Relaxed structures: R3m MoS2(0001) on Fd-3m Si(100)

5 cells of MoS2(0001) on 3 of Si(100), with [10-10] along [001]; the film is strained by +2.5% and −1.3% in the plane and +0.2% along its normal. The learned potential PET-MAD placed the film on the substrate, for up to three pairs of terminations. DFT then relaxed up to 6 Å on each side of the interface, with the rest of the substrate held and the rest of the film rigid, and the same atoms of each slab alone.

The interface (6 H, 20 Mo, 40 S and 51 Si atoms), relaxed in r2SCAN+rVV10:
117
Lattice="3.8403 3.8403 0 -7.6806 3.8403 0 0 0 60.48" pbc="T T F"
H -1.918 1.659 6.965
H -5.758 5.5 6.965
H -1.918 5.5 6.965
H -5.766 3.69 8.115
H -1.926 3.69 8.115
H 1.915 3.691 8.115
Si -1.921 2.223 8.339
Si 1.92 2.223 8.339
Si -1.921 6.063 8.339
Si -0.001 1.895 9.63
Si -3.842 5.736 9.63
Si -0.001 5.736 9.63
Si -3.84 3.818 10.987
Si 0 3.818 10.987
Si -3.84 7.658 10.987
Si -5.761 3.842 12.343
Si -1.921 3.842 12.343
Si 1.92 3.842 12.343
Si -1.92 1.92 13.697
Si 1.92 1.92 13.697
Si -1.92 5.76 13.697
Si -3.84 1.92 15.055
Si 0 1.92 15.055
Si -3.84 5.76 15.055
Si 0 0 16.413
Si -3.84 3.84 16.413
Si 0 3.84 16.413
Si -5.76 3.84 17.771
Si -1.92 3.84 17.771
Si 1.92 3.84 17.771
Si -1.92 1.92 19.128
Si 1.92 1.92 19.128
Si -1.92 5.76 19.128
Si -3.84 1.92 20.486
Si 0 1.92 20.486
Si -3.84 5.76 20.486
Si 0 0 21.844
Si -3.84 3.84 21.844
Si 0 3.84 21.844
Si -5.76 3.84 23.201
Si -1.92 3.84 23.201
Si 1.92 3.84 23.201
Si -1.92 1.92 24.559
Si 1.92 1.92 24.559
Si -1.92 5.76 24.559
Si -0.007 1.943 25.95
Si -3.84 1.968 25.908
Si -3.836 5.726 25.895
Si -3.869 7.625 27.229
Si -3.842 3.855 27.328
Si -0.014 3.927 27.285
Si -5.823 3.825 28.619
Si 1.929 3.908 28.637
Si -1.91 3.927 28.702
Si 1.205 1.945 29.73
Si -1.197 1.972 29.827
Si -1.464 5.842 29.986
S -1.206 0.932 32.007
S -3.47 3.143 32.018
S -0.414 3.921 32.038
S -5.812 5.519 32.001
S -2.66 6.189 31.959
Mo 0.087 2.152 33.597
Mo -5.26 3.674 33.551
Mo -2.187 4.431 33.586
Mo 0.878 5.223 33.595
Mo -4.497 6.776 33.6
S -3.505 3.166 35.13
S -5.78 5.46 35.109
S -2.709 6.238 35.104
S -1.18 0.851 35.152
S -0.414 3.926 35.153
S -1.739 2.615 38.202
S 1.334 3.383 38.202
S -7.115 4.152 38.202
S -4.043 4.92 38.202
S -0.971 5.688 38.202
Mo -1.218 0.832 39.752
Mo -3.522 3.136 39.752
Mo -0.45 3.904 39.752
Mo -5.826 5.441 39.752
Mo -2.754 6.208 39.752
S -1.737 2.616 41.301
S 1.336 3.384 41.301
S -7.113 4.152 41.301
S -4.041 4.921 41.301
S -0.969 5.689 41.301
S 0.053 2.103 44.414
S -5.323 3.64 44.414
S -2.251 4.407 44.414
S 0.822 5.176 44.414
S -4.555 6.712 44.414
Mo -1.73 2.624 45.965
Mo 1.342 3.392 45.965
Mo -7.106 4.16 45.965
Mo -4.034 4.928 45.965
Mo -0.962 5.697 45.965
S 0.055 2.104 47.514
S -5.321 3.641 47.514
S -2.249 4.409 47.514
S 0.824 5.177 47.514
S -4.553 6.713 47.514
S -1.261 0.793 50.544
S -3.565 3.097 50.544
S -0.493 3.865 50.544
S -5.869 5.401 50.544
S -2.797 6.169 50.544
Mo 0.027 2.08 52.092
Mo -5.349 3.616 52.092
Mo -2.277 4.384 52.092
Mo 0.795 5.152 52.092
Mo -4.581 6.689 52.092
S -1.26 0.793 53.642
S -3.564 3.097 53.642
S -0.492 3.865 53.642
S -5.868 5.401 53.642
S -2.796 6.169 53.642

The strained slab of R3m MoS2(0001) alone (20 Mo and 40 S atoms), relaxed in r2SCAN+rVV10:
60
Lattice="3.8403 3.8403 0 -7.6806 3.8403 0 0 0 35.84" pbc="T T F"
S -1.203 0.98 7.133
S -3.507 3.284 7.133
S -0.435 4.053 7.133
S -5.811 5.589 7.133
S -2.739 6.356 7.133
Mo -2.988 1.5 8.682
Mo 0.084 2.268 8.682
Mo -5.292 3.804 8.682
Mo -2.22 4.572 8.682
Mo -4.524 6.876 8.682
S -1.204 0.981 10.231
S -3.508 3.284 10.231
S -0.437 4.053 10.231
S -5.813 5.589 10.231
S -2.741 6.357 10.232
S -1.741 2.748 13.268
S 1.331 3.516 13.268
S -7.117 4.284 13.268
S -4.045 5.053 13.268
S -0.973 5.821 13.268
Mo -1.22 0.965 14.818
Mo -3.524 3.269 14.818
Mo -0.452 4.037 14.818
Mo -5.828 5.573 14.818
Mo -2.756 6.341 14.818
S -1.739 2.749 16.367
S 1.333 3.517 16.367
S -7.115 4.285 16.367
S -4.043 5.053 16.367
S -0.971 5.822 16.367
S 0.051 2.236 19.48
S -5.325 3.772 19.48
S -2.253 4.54 19.48
S 0.819 5.308 19.48
S -4.557 6.845 19.48
Mo -1.732 2.757 21.03
Mo 1.34 3.525 21.03
Mo -7.108 4.293 21.03
Mo -4.036 5.061 21.03
Mo -0.964 5.829 21.03
S 0.053 2.237 22.58
S -5.323 3.773 22.58
S -2.251 4.541 22.58
S 0.821 5.309 22.58
S -4.555 6.846 22.58
S -1.263 0.926 25.61
S -3.567 3.23 25.61
S -0.495 3.998 25.61
S -5.872 5.534 25.61
S -2.799 6.302 25.61
Mo 0.025 2.213 27.158
Mo -5.351 3.749 27.158
Mo -2.279 4.517 27.158
Mo 0.793 5.285 27.158
Mo -4.583 6.821 27.158
S -1.262 0.925 28.707
S -3.566 3.23 28.707
S -0.494 3.998 28.707
S -5.87 5.534 28.707
S -2.798 6.302 28.707
